Relaxed crystal structures

CaB5C (P4mm), relaxed in PBEsol:
{"group": "P4mm", "cell": {"a": 4.128, "c": 3.875}, "sites": [["Ca", "1a", 0, 0, 0], ["B", "4f", 0.199, 0.5, 0.5261], ["B", "1b", 0.5, 0.5, 0.8443], ["C", "1b", 0.5, 0.5, 0.2411]]}
